Relaxed structures from a DFT study of these cases:
- Si on Al's site in CuAl2 (I4/mcm)
- Si on Cu's site in CuAl2 (I4/mcm)

They can include metastable forms and reference structures, such as a clean host or a free molecule. Learned potentials proposed many of the starting structures, and made any amorphous part.

A periodic cell (Al128Cu63Si), relaxed in r2SCAN:
192
Lattice="-12.0028 0 -9.6007 0 12.0028 -9.6007 12.0028 0 -9.6007" pbc="T T T"
Al 0.952 8.048 -24
Al -0.956 9.963 -24.012
Al 2.039 11.047 -24.012
Al -3.955 11.051 -24
Cu 0.001 6.001 -22.802
Cu -2.997 9.003 -22.801
Cu 3 9.005 -22.801
Al -2.049 5.054 -21.603
Al 2.041 6.963 -21.602
Al -0.955 8.044 -21.6
Al -5.04 9.961 -21.602
Al 0.955 9.96 -21.603
Al 6.949 9.954 -21.603
Al -2.043 11.047 -21.603
Al 3.958 11.048 -21.6
Cu 0 5.994 -20.402
Cu -2.999 9.004 -20.402
Cu 2.999 9.004 -20.402
Al 0.985 2.123 -19.174
Al -0.97 3.961 -19.199
Al -3.959 5.057 -19.199
Al 2.049 5.054 -19.2
Al -2.041 6.963 -19.201
Al 3.96 6.961 -19.203
Al -5.042 8.043 -19.203
Al 0.955 8.044 -19.203
Al 6.946 8.044 -19.199
Al -6.949 9.954 -19.2
Al -0.955 9.96 -19.2
Al 5.04 9.961 -19.201
Al -9.88 11.018 -19.174
Al -3.958 11.048 -19.203
Al 2.043 11.047 -19.2
Al 8.042 11.033 -19.199
Cu 0 0 -18.055
Cu -3.014 3.02 -17.992
Cu 3.02 3.014 -17.992
Cu -6.001 6.001 -18.001
Cu -0.001 6.001 -18.002
Cu 6.001 6.001 -18.001
Cu -8.988 8.983 -17.992
Cu -3 9.005 -18.002
Cu 2.997 9.003 -18.002
Cu 8.983 8.988 -17.992
Al -3.959 0.958 -16.791
Al 2.048 0.952 -16.814
Al -0.952 2.048 -16.814
Al 5.049 2.043 -16.795
Al -5.052 3.958 -16.796
Al 0.958 3.959 -16.791
Al -2.043 5.049 -16.795
Al 3.958 5.052 -16.796
Al -9.96 6.953 -16.795
Al -3.958 6.959 -16.803
Al 2.042 6.962 -16.804
Al 8.045 6.95 -16.796
Al -6.95 8.045 -16.796
Al -0.952 8.048 -16.803
Al 5.044 8.045 -16.803
Al 11.045 8.044 -16.791
Al -11.05 9.955 -16.814
Al -5.041 9.96 -16.804
Al 0.956 9.963 -16.791
Al 6.953 9.96 -16.795
Al -8.044 11.045 -16.791
Al -2.039 11.047 -16.791
Al 3.955 11.051 -16.803
Al 9.955 11.05 -16.814
Cu 0 0 -15.621
Cu -2.998 3.004 -15.598
Cu 3.004 2.998 -15.598
Cu -6.001 6.001 -15.601
Cu 0.002 6.001 -15.601
Cu 6.001 6.001 -15.601
Cu -9.005 8.999 -15.598
Cu -2.998 8.999 -15.604
Cu 3.004 9.005 -15.604
Cu 8.999 9.005 -15.598
Cu -6.001 12 -15.601
Al -2.039 0.956 -14.411
Al 3.955 0.952 -14.399
Al -5.041 2.042 -14.399
Al 0.956 2.039 -14.411
Al 6.953 2.043 -14.408
Al -6.95 3.958 -14.406
Al -0.952 3.955 -14.399
Al 5.044 3.958 -14.399
Al -9.96 5.049 -14.408
Al -3.958 5.044 -14.399
Al 2.042 5.041 -14.399
Al 8.045 5.052 -14.406
Al -8.045 6.959 -14.399
Al -2.043 6.953 -14.408
Al 3.958 6.95 -14.406
Al 9.96 6.962 -14.399
Al -5.052 8.045 -14.406
Al 0.958 8.044 -14.411
Al 6.959 8.045 -14.399
Al -6.962 9.96 -14.399
Al -0.952 9.955 -14.388
Al 5.049 9.96 -14.408
Al -3.959 11.045 -14.411
Al 2.048 11.05 -14.388
Cu -6.002 -0.001 -13.201
Cu 0 0 -13.208
Cu 6.002 0.001 -13.201
Cu -8.988 3.02 -13.21
Cu -3 2.997 -13.2
Cu 2.997 3 -13.2
Cu 8.983 3.014 -13.21
Cu -6.001 6.001 -13.202
Cu -0.001 6.002 -13.201
Cu 6.001 6.001 -13.202
Cu -3.014 8.983 -13.21
Cu 3.02 8.988 -13.21
Al -9.88 0.985 -12.028
Al -3.958 0.955 -11.999
Al 2.043 0.955 -12.003
Al 8.042 0.97 -12.003
Al -6.949 2.049 -12.002
Al -0.955 2.043 -12.003
Al 5.04 2.041 -12.001
Al 11.018 2.123 -12.028
Al -11.033 3.961 -12.003
Al -5.042 3.96 -12
Al 0.955 3.958 -11.999
Al 6.946 3.959 -12.003
Al -2.041 5.04 -12.001
Al 3.96 5.042 -12
Al -8.044 5.057 -12.003
Al -3.959 6.946 -12.003
Al 2.049 6.949 -12.002
Al 8.043 6.961 -12
Al -6.961 8.043 -12
Al -0.97 8.042 -12.003
Al 5.057 8.044 -12.003
Al 0.985 9.88 -12.028
Al -2.123 11.018 -12.028
Al 3.961 11.033 -12.003
Cu -6.009 0 -10.801
Cu 0 0 -10.801
Cu 6.009 0 -10.801
Cu -8.991 3.012 -10.801
Cu -2.999 2.999 -10.801
Cu 2.999 2.999 -10.801
Cu 8.991 3.012 -10.801
Cu -6.001 6.001 -10.801
Cu 0 6.009 -10.801
Cu 6.001 6.001 -10.801
Cu -3.012 8.991 -10.801
Cu 3.012 8.991 -10.801
Al -8.042 0.97 -9.599
Al -2.043 0.955 -9.599
Al 3.958 0.955 -9.603
Al 9.88 0.985 -9.573
Al -5.04 2.041 -9.6
Al 0.955 2.043 -9.599
Al 6.949 2.049 -9.599
Al -6.946 3.959 -9.599
Al -0.955 3.958 -9.603
Al 5.042 3.96 -9.602
Al -3.96 5.042 -9.602
Al 2.041 5.04 -9.6
Al -2.049 6.949 -9.599
Al 3.959 6.946 -9.599
Al 0.97 8.042 -9.599
Al -0.985 9.88 -9.573
Cu -6.002 0.001 -8.401
Cu 0 0 -8.394
Cu 6.002 -0.001 -8.401
Cu -2.997 3 -8.402
Cu 3 2.997 -8.402
Cu 0.001 6.002 -8.401
Al -3.955 0.952 -7.203
Al 2.039 0.956 -7.19
Al -0.956 2.039 -7.19
Al 5.041 2.042 -7.203
Al -5.044 3.958 -7.203
Al 0.952 3.955 -7.203
Al -2.042 5.041 -7.203
Al 3.958 5.044 -7.203
Cu 0 0 -5.98
Cu 6.001 0.002 -6
Cu -3.004 2.998 -6.004
Cu 2.998 3.004 -6.004
Cu -0.002 6.001 -6
Al -2.048 0.952 -4.787
Al 3.959 0.958 -4.81
Al 0.952 2.048 -4.787
Al -0.958 3.959 -4.81
Cu 0 0 -3.547
Si 0 0 -1.2

A periodic cell (Al127Cu64Si), relaxed in r2SCAN:
192
Lattice="-12.0028 0 -9.6007 0 12.0028 -9.6007 12.0028 0 -9.6007" pbc="T T T"
Cu 0.002 11.998 -27.605
Al -2.049 11.046 -26.393
Cu 0 11.999 -25.203
Al 0.955 8.042 -23.999
Al -0.961 9.957 -23.999
Al -3.957 11.05 -24
Al 2.045 11.047 -24.002
Cu -0.001 5.994 -22.799
Cu -3.008 9.001 -22.799
Cu 3.002 9.001 -22.802
Cu 6 12.001 -22.802
Al 2.046 6.954 -21.602
Al -0.96 8.042 -21.602
Al -5.053 9.959 -21.602
Al 0.956 9.958 -21.602
Al -2.048 11.048 -21.602
Al 3.957 11.046 -21.602
Al -8.03 11.06 -21.602
Cu -0.001 5.994 -20.404
Cu -3.008 9.001 -20.404
Cu 3.002 9.001 -20.402
Cu 6 12.001 -20.401
Al 0.962 2.027 -19.209
Al -0.95 3.943 -19.205
Al -3.96 5.042 -19.203
Al 2.048 5.045 -19.204
Al -2.048 6.954 -19.206
Al 3.96 6.959 -19.203
Al 0.955 8.042 -19.205
Al 6.965 8.05 -19.205
Al -5.059 8.052 -19.205
Al -6.975 9.964 -19.209
Al -0.961 9.957 -19.205
Al 5.046 9.956 -19.2
Al -9.971 11.033 -19.224
Al -3.957 11.05 -19.204
Al 2.045 11.047 -19.202
Al 8.044 11.043 -19.198
Cu -2.999 2.999 -18.001
Cu 3 2.998 -18.003
Cu -6.003 6.003 -18.001
Cu -0.002 5.994 -18.009
Cu 6.002 6.004 -18.002
Cu -9.007 9.004 -18.004
Cu -3.008 9 -18.009
Cu 2.997 9.003 -18.001
Cu 8.992 8.999 -17.993
Cu 0 11.999 -18.001
Al 2.044 0.955 -16.801
Al -0.955 2.039 -16.805
Al -5.044 3.958 -16.801
Al 0.955 3.952 -16.804
Al -2.045 5.043 -16.803
Al 3.956 5.044 -16.802
Al -9.959 6.953 -16.793
Al -3.959 6.957 -16.803
Al 2.044 6.953 -16.81
Al 8.043 6.957 -16.799
Al -6.963 8.047 -16.805
Al -0.963 8.039 -16.811
Al 5.04 8.047 -16.798
Al 11.04 8.039 -16.792
Al -11.051 9.953 -16.803
Al -5.05 9.957 -16.804
Al 0.951 9.953 -16.799
Al 6.952 9.957 -16.798
Al -8.047 11.046 -16.801
Al -2.049 11.046 -16.81
Al 3.956 11.046 -16.802
Cu -2.998 3.001 -15.601
Cu 3.001 3 -15.602
Cu -6.001 6.004 -15.601
Cu -0.003 5.991 -15.609
Cu 6 6.003 -15.601
Cu -9.006 9.003 -15.602
Cu -3.011 8.999 -15.609
Cu 2.996 9.004 -15.598
Cu 8.995 9 -15.594
Cu 0.002 11.998 -15.598
Al -2.043 0.959 -14.399
Al 3.957 0.956 -14.401
Al -5.042 2.047 -14.402
Al 0.954 2.046 -14.403
Al 6.958 2.045 -14.402
Al -6.955 3.96 -14.402
Al -0.952 3.964 -14.398
Al 5.045 3.957 -14.402
Al -9.955 5.045 -14.399
Al 2.041 5.044 -14.405
Al 8.043 5.042 -14.4
Al -3.951 5.051 -14.402
Al -8.043 6.959 -14.399
Al -2.029 6.973 -14.392
Al 3.949 6.963 -14.401
Al 9.954 6.954 -14.397
Al -5.038 8.05 -14.398
Al 0.951 8.034 -14.438
Al 6.944 8.052 -14.398
Al -6.957 9.956 -14.403
Al -0.968 9.953 -14.438
Al 5.028 9.964 -14.393
Al -3.958 11.043 -14.405
Al 2.031 11.033 -14.379
Cu -5.996 0.006 -13.202
Cu -0.001 0.001 -13.201
Cu -8.996 3.006 -13.202
Cu -2.997 3.007 -13.201
Cu 2.999 2.999 -13.202
Cu 9.008 2.995 -13.201
Cu -5.995 6.005 -13.201
Cu 0.003 6.027 -13.199
Cu 5.996 6.007 -13.201
Cu -2.975 9.005 -13.199
Cu 2.958 9.011 -13.191
Cu 0.009 11.96 -13.191
Al -9.945 0.972 -12.001
Al -3.953 0.962 -12.001
Al 2.044 0.956 -12.001
Al 8.033 0.966 -12.001
Al -6.953 2.049 -12.001
Al 5.044 2.044 -12.001
Al -0.952 2.052 -12.001
Al -11.046 3.949 -12.001
Al -5.041 3.961 -12.001
Al 0.957 3.969 -12.001
Al 6.957 3.957 -12.001
Al -8.04 5.049 -12.001
Al 3.967 5.032 -12.001
Al 9.955 5.042 -12.001
Al -2.038 5.053 -12.001
Al 2.064 6.926 -12.001
Al -3.949 6.964 -12.001
Al 8.042 6.955 -12.001
Al -6.95 8.05 -12.001
Al -0.855 8.147 -12.001
Al 5.025 8.054 -12.001
Al -5.033 9.959 -12.001
Si 0.962 9.965 -12.001
Al -2.076 11.066 -12.001
Cu -5.996 0.006 -10.8
Cu -0.001 0.001 -10.801
Cu -8.996 3.006 -10.8
Cu -2.997 3.007 -10.801
Cu 2.999 2.999 -10.8
Cu 9.008 2.995 -10.801
Cu -5.995 6.005 -10.801
Cu 0.003 6.027 -10.803
Cu 5.996 6.007 -10.801
Cu -2.975 9.005 -10.803
Cu 2.958 9.011 -10.811
Cu 0.009 11.96 -10.811
Al -8.052 0.95 -9.602
Al 9.963 0.949 -9.601
Al -2.043 0.959 -9.603
Al 3.957 0.956 -9.601
Al -5.042 2.047 -9.6
Al 0.954 2.046 -9.599
Al 6.958 2.045 -9.6
Al -6.955 3.96 -9.6
Al -0.952 3.964 -9.604
Al 5.045 3.957 -9.6
Al 2.041 5.044 -9.597
Al -3.951 5.051 -9.599
Al -2.029 6.973 -9.61
Al 3.949 6.963 -9.601
Al 0.951 8.034 -9.564
Al -0.968 9.953 -9.564
Cu -6.004 0 -8.402
Cu 6.001 0 -8.4
Cu -2.998 3.001 -8.401
Cu 3.001 3 -8.4
Cu -0.003 5.991 -8.393
Al -3.958 0.956 -7.201
Al 2.044 0.955 -7.201
Al 8.045 0.956 -7.2
Al -6.955 2.047 -7.2
Al -0.955 2.039 -7.197
Al 5.048 2.047 -7.201
Al -5.044 3.958 -7.201
Al 0.955 3.952 -7.197
Al -2.045 5.043 -7.198
Al 3.956 5.044 -7.2
Cu -6.002 0 -6.001
Cu 5.998 0 -5.999
Cu -2.999 2.999 -6.001
Cu 3 2.998 -5.999
Cu -0.002 5.994 -5.993
Al -2.039 0.949 -4.8
Al 3.95 0.95 -4.799
Al 0.962 2.027 -4.793
Al -0.95 3.943 -4.797
Al -0.948 2.024 -2.4
